Relaxed point defects in Ni8Pd3As4 (Fm-3m)

Each is one defect in a periodic cell, named by the atoms that it adds and removes. Nearby atoms may have rearranged, and its site needn't be the most stable one. Unless it was free, the lattice is the bulk crystal's, which may come from another functional.

One interstitial H atom (As16HNi32Pd12), relaxed in r2SCAN with the lattice free:
61
Lattice="-5.7081 0 5.7081 5.7081 0 5.7081 0 11.4159 0" pbc="T T T"
Ni -1.322 1.334 1.341
Ni -1.312 10.075 1.331
Ni -1.879 3.79 1.898
Ni -1.865 7.588 1.883
Pd 0.026 5.702 2.38
As -2.832 0.024 2.851
As 0.024 2.851 2.851
As -2.832 5.679 2.851
H -2.832 8.559 2.851
As 0.043 8.559 2.851
Pd 0.026 0.001 3.321
Ni -1.879 1.913 3.803
Ni 1.928 1.907 3.799
Ni -3.785 3.79 3.803
Ni -3.799 7.588 3.818
Ni -1.865 9.531 3.818
Ni 1.934 9.516 3.793
Ni -4.341 1.334 4.36
Ni -1.322 4.369 4.36
Ni 1.364 4.366 4.363
Ni -1.312 7.043 4.371
Ni 1.359 7.051 4.368
Ni -4.352 10.075 4.371
As -5.686 0.003 5.705
Pd -2.361 0.001 5.709
As 0.022 0.013 5.705
Pd 2.406 0.001 5.701
Pd 0.022 2.394 5.705
As -2.832 2.851 5.707
As 2.876 2.851 5.702
Pd -5.686 3.309 5.705
As -5.686 5.69 5.705
Pd -3.302 5.702 5.709
As 0.022 5.7 5.705
Pd 3.347 5.702 5.701
Pd -5.686 8.077 5.705
As -2.832 8.559 5.726
As 2.876 8.559 5.684
Pd 0.022 9.042 5.705
Ni -4.344 1.337 7.047
Ni -1.32 4.366 7.047
Ni 1.367 4.369 7.049
Ni 1.356 7.043 7.039
Ni -1.315 7.051 7.042
Ni -4.349 10.067 7.042
Ni -1.884 1.907 7.611
Ni 1.924 1.913 7.606
Ni -3.78 3.795 7.611
Ni -3.774 7.602 7.617
Ni -1.89 9.516 7.617
Ni 1.909 9.531 7.592
Pd 0.018 0.001 8.088
As -2.832 0.006 8.559
As 0.02 2.851 8.559
As -2.832 5.697 8.559
As 0.001 8.559 8.559
Pd 0.018 5.702 9.029
Ni -1.884 3.795 9.507
Ni -1.89 7.602 9.501
Ni -1.32 1.337 10.071
Ni -1.315 10.067 10.076
